Relaxed structures from a DFT study of N2 adsorbed on Si-terminated tetragonal MoSi2(112)

They can include metastable forms and reference structures, such as a clean host or a free molecule. Learned potentials proposed many of the starting structures, and made any amorphous part.

A slab (Mo24N2Si60), relaxed in rev-vdW-DF2 with the first 48 atoms held:
86
Lattice="12.8556 0 0 -3.222 9.6417 0 0 0 25" pbc="T T F"
Si 3.178 3.18 6
Si 9.606 3.18 6
Si -0.039 6.394 6
Si 6.389 6.394 6
Si 3.172 9.608 6
Si 9.6 9.608 6
Si 5.609 2.397 6.673
Si 12.036 2.397 6.673
Si 2.392 5.611 6.673
Si 8.82 5.611 6.673
Si -0.825 8.825 6.673
Si 5.603 8.825 6.673
Mo 1.581 1.583 7.321
Mo 8.009 1.583 7.321
Mo 4.793 4.797 7.321
Mo 11.22 4.797 7.321
Mo 1.576 8.011 7.321
Mo 8.004 8.011 7.321
Si 3.982 0.769 7.968
Si 10.41 0.769 7.968
Si 0.765 3.983 7.968
Si 7.193 3.983 7.968
Si 3.977 7.197 7.968
Si 10.404 7.197 7.968
Si 3.196 3.199 8.641
Si 9.624 3.199 8.641
Si -0.02 6.413 8.641
Si 6.407 6.413 8.641
Si 3.191 9.627 8.641
Si 9.619 9.627 8.641
Mo 5.597 2.385 9.289
Mo 12.024 2.385 9.289
Mo 2.38 5.599 9.289
Mo 8.808 5.599 9.289
Mo -0.836 8.813 9.289
Mo 5.591 8.813 9.289
Si 1.57 1.571 9.937
Si 7.997 1.571 9.937
Si 4.781 4.785 9.937
Si 11.209 4.785 9.937
Si 1.564 7.999 9.937
Si 7.992 7.999 9.937
Si 4 0.787 10.609
Si 10.428 0.787 10.609
Si 0.784 4.001 10.609
Si 7.212 4.001 10.609
Si 3.995 7.215 10.609
Si 10.423 7.215 10.609
Mo 3.189 3.19 11.262
Mo 9.616 3.19 11.261
Mo -0.028 6.403 11.261
Mo 6.4 6.403 11.262
Mo 3.183 9.618 11.262
Mo 9.611 9.617 11.261
Si 5.604 8.831 11.85
Si 5.609 2.404 11.851
Si 12.037 2.404 11.851
Si 2.392 5.618 11.851
Si 8.82 5.618 11.851
Si -0.824 8.831 11.851
Si 1.591 1.573 12.73
Si 8.018 1.573 12.731
Si 4.802 4.787 12.732
Si 11.23 4.786 12.732
Si 1.585 8 12.733
Si 8.013 8.001 12.735
Mo 4.024 0.808 13.167
Mo 10.452 0.809 13.165
Mo 0.807 4.022 13.167
Mo 7.235 4.022 13.167
Mo -2.408 7.236 13.164
Mo 4.019 7.236 13.166
Si 3.22 3.155 13.859
Si 9.648 3.155 13.859
Si 0.004 6.371 13.858
Si 6.432 6.371 13.861
Si 3.214 9.584 13.859
Si 9.645 9.585 13.856
Si -0.62 2.312 14.331
Si 5.807 2.315 14.328
Si 2.593 5.526 14.328
Si 9.021 5.526 14.327
Si -0.631 8.744 14.33
Si 5.795 8.748 14.326
N 7.959 8.005 17.22
N 8.796 8.721 17.225

A slab (Mo24N2Si60), relaxed in rev-vdW-DF2 with the first 48 atoms held:
86
Lattice="12.8556 0 0 -3.222 9.6417 0 0 0 25" pbc="T T F"
Si 3.178 3.18 6
Si 9.606 3.18 6
Si -0.039 6.394 6
Si 6.389 6.394 6
Si 3.172 9.608 6
Si 9.6 9.608 6
Si 5.609 2.397 6.673
Si 12.036 2.397 6.673
Si 2.392 5.611 6.673
Si 8.82 5.611 6.673
Si -0.825 8.825 6.673
Si 5.603 8.825 6.673
Mo 1.581 1.583 7.321
Mo 8.009 1.583 7.321
Mo 4.793 4.797 7.321
Mo 11.22 4.797 7.321
Mo 1.576 8.011 7.321
Mo 8.004 8.011 7.321
Si 3.982 0.769 7.968
Si 10.41 0.769 7.968
Si 0.765 3.983 7.968
Si 7.193 3.983 7.968
Si 3.977 7.197 7.968
Si 10.404 7.197 7.968
Si 3.196 3.199 8.641
Si 9.624 3.199 8.641
Si -0.02 6.413 8.641
Si 6.407 6.413 8.641
Si 3.191 9.627 8.641
Si 9.619 9.627 8.641
Mo 5.597 2.385 9.289
Mo 12.024 2.385 9.289
Mo 2.38 5.599 9.289
Mo 8.808 5.599 9.289
Mo -0.836 8.813 9.289
Mo 5.591 8.813 9.289
Si 1.57 1.571 9.937
Si 7.997 1.571 9.937
Si 4.781 4.785 9.937
Si 11.209 4.785 9.937
Si 1.564 7.999 9.937
Si 7.992 7.999 9.937
Si 4 0.787 10.609
Si 10.428 0.787 10.609
Si 0.784 4.001 10.609
Si 7.212 4.001 10.609
Si 3.995 7.215 10.609
Si 10.423 7.215 10.609
Mo 3.189 3.189 11.262
Mo 9.617 3.189 11.261
Mo -0.028 6.404 11.262
Mo 6.4 6.404 11.261
Mo 3.183 9.617 11.261
Mo 9.611 9.617 11.262
Si 2.393 5.617 11.85
Si 5.608 2.404 11.85
Si 12.036 2.404 11.851
Si 8.821 5.617 11.851
Si -0.824 8.831 11.851
Si 5.603 8.831 11.851
Si 1.591 1.573 12.732
Si 8.019 1.572 12.731
Si 4.803 4.786 12.735
Si 11.229 4.786 12.733
Si 1.585 8 12.73
Si 8.014 8.001 12.73
Mo 4.024 0.808 13.167
Mo 10.452 0.808 13.167
Mo 0.808 4.022 13.166
Mo 7.236 4.022 13.164
Mo -2.409 7.236 13.167
Mo 4.019 7.236 13.165
Si 3.221 3.156 13.861
Si 9.649 3.156 13.859
Si 0.003 6.369 13.859
Si 6.434 6.37 13.856
Si 3.215 9.581 13.859
Si 9.643 9.582 13.859
Si -0.617 2.311 14.328
Si 5.813 2.309 14.326
Si 2.588 5.531 14.326
Si 9.014 5.529 14.33
Si -0.624 8.741 14.328
Si 5.805 8.738 14.331
N 4.814 4.709 17.212
N 5.635 5.443 17.224

A slab (Mo24N2Si60), relaxed in rev-vdW-DF2 with the first 48 atoms held:
86
Lattice="12.8556 0 0 -3.222 9.6417 0 0 0 25" pbc="T T F"
Si 3.178 3.18 6
Si 9.606 3.18 6
Si -0.039 6.394 6
Si 6.389 6.394 6
Si 3.172 9.608 6
Si 9.6 9.608 6
Si 5.609 2.397 6.673
Si 12.036 2.397 6.673
Si 2.392 5.611 6.673
Si 8.82 5.611 6.673
Si -0.825 8.825 6.673
Si 5.603 8.825 6.673
Mo 1.581 1.583 7.321
Mo 8.009 1.583 7.321
Mo 4.793 4.797 7.321
Mo 11.22 4.797 7.321
Mo 1.576 8.011 7.321
Mo 8.004 8.011 7.321
Si 3.982 0.769 7.968
Si 10.41 0.769 7.968
Si 0.765 3.983 7.968
Si 7.193 3.983 7.968
Si 3.977 7.197 7.968
Si 10.404 7.197 7.968
Si 3.196 3.199 8.641
Si 9.624 3.199 8.641
Si -0.02 6.413 8.641
Si 6.407 6.413 8.641
Si 3.191 9.627 8.641
Si 9.619 9.627 8.641
Mo 5.597 2.385 9.289
Mo 12.024 2.385 9.289
Mo 2.38 5.599 9.289
Mo 8.808 5.599 9.289
Mo -0.836 8.813 9.289
Mo 5.591 8.813 9.289
Si 1.57 1.571 9.937
Si 7.997 1.571 9.937
Si 4.781 4.785 9.937
Si 11.209 4.785 9.937
Si 1.564 7.999 9.937
Si 7.992 7.999 9.937
Si 4 0.787 10.609
Si 10.428 0.787 10.609
Si 0.784 4.001 10.609
Si 7.212 4.001 10.609
Si 3.995 7.215 10.609
Si 10.423 7.215 10.609
Mo 3.189 3.19 11.262
Mo 9.616 3.19 11.261
Mo -0.028 6.404 11.262
Mo 6.4 6.404 11.261
Mo 3.183 9.617 11.262
Mo 9.611 9.617 11.261
Si 5.609 2.403 11.85
Si 12.038 2.403 11.851
Si 2.392 5.617 11.851
Si 8.82 5.618 11.851
Si -0.825 8.832 11.851
Si 5.603 8.832 11.85
Si 1.59 1.572 12.733
Si 8.019 1.573 12.735
Si 4.801 4.787 12.731
Si 11.23 4.787 12.73
Si 1.586 8.001 12.732
Si 8.014 8 12.732
Mo 4.024 0.808 13.166
Mo 10.453 0.808 13.164
Mo 0.807 4.022 13.167
Mo 7.235 4.023 13.165
Mo -2.409 7.236 13.167
Mo 4.019 7.236 13.166
Si 3.219 3.156 13.859
Si 9.65 3.156 13.856
Si 0.004 6.369 13.859
Si 6.432 6.368 13.859
Si 3.216 9.585 13.861
Si 9.643 9.585 13.859
Si -0.626 2.317 14.33
Si 5.801 2.319 14.326
Si 2.591 5.528 14.328
Si 9.021 5.524 14.33
Si -0.623 8.74 14.328
Si 5.805 8.739 14.327
N 7.985 1.536 17.215
N 8.812 2.264 17.22

A slab (Mo24N2Si60), relaxed in rev-vdW-DF2 with the first 48 atoms held:
86
Lattice="12.8556 0 0 -3.222 9.6417 0 0 0 25" pbc="T T F"
Si 3.178 3.18 6
Si 9.606 3.18 6
Si -0.039 6.394 6
Si 6.389 6.394 6
Si 3.172 9.608 6
Si 9.6 9.608 6
Si 5.609 2.397 6.673
Si 12.036 2.397 6.673
Si 2.392 5.611 6.673
Si 8.82 5.611 6.673
Si -0.825 8.825 6.673
Si 5.603 8.825 6.673
Mo 1.581 1.583 7.321
Mo 8.009 1.583 7.321
Mo 4.793 4.797 7.321
Mo 11.22 4.797 7.321
Mo 1.576 8.011 7.321
Mo 8.004 8.011 7.321
Si 3.982 0.769 7.968
Si 10.41 0.769 7.968
Si 0.765 3.983 7.968
Si 7.193 3.983 7.968
Si 3.977 7.197 7.968
Si 10.404 7.197 7.968
Si 3.196 3.199 8.641
Si 9.624 3.199 8.641
Si -0.02 6.413 8.641
Si 6.407 6.413 8.641
Si 3.191 9.627 8.641
Si 9.619 9.627 8.641
Mo 5.597 2.385 9.289
Mo 12.024 2.385 9.289
Mo 2.38 5.599 9.289
Mo 8.808 5.599 9.289
Mo -0.836 8.813 9.289
Mo 5.591 8.813 9.289
Si 1.57 1.571 9.937
Si 7.997 1.571 9.937
Si 4.781 4.785 9.937
Si 11.209 4.785 9.937
Si 1.564 7.999 9.937
Si 7.992 7.999 9.937
Si 4 0.787 10.609
Si 10.428 0.787 10.609
Si 0.784 4.001 10.609
Si 7.212 4.001 10.609
Si 3.995 7.215 10.609
Si 10.423 7.215 10.609
Mo 3.189 3.19 11.261
Mo 9.617 3.19 11.262
Mo -0.028 6.403 11.262
Mo 6.4 6.403 11.261
Mo 3.183 9.617 11.261
Mo 9.611 9.617 11.262
Si -0.824 8.831 11.85
Si 5.609 2.404 11.851
Si 12.037 2.404 11.851
Si 2.392 5.618 11.85
Si 8.82 5.618 11.851
Si 5.604 8.831 11.851
Si 1.591 1.573 12.73
Si 8.019 1.573 12.73
Si 4.802 4.786 12.732
Si 11.23 4.787 12.732
Si 1.586 8 12.735
Si 8.013 8 12.733
Mo 4.024 0.809 13.165
Mo 10.452 0.808 13.167
Mo 0.807 4.022 13.167
Mo 7.235 4.022 13.167
Mo -2.409 7.236 13.166
Mo 4.019 7.236 13.164
Si 3.22 3.154 13.859
Si 9.648 3.155 13.859
Si 0.004 6.371 13.861
Si 6.432 6.37 13.858
Si 3.217 9.584 13.856
Si 9.642 9.584 13.859
Si -0.62 2.314 14.328
Si 5.809 2.31 14.331
Si 2.595 5.525 14.327
Si 9.022 5.526 14.328
Si -0.631 8.747 14.326
Si 5.798 8.743 14.33
N 1.544 7.97 17.216
N 2.381 8.685 17.221
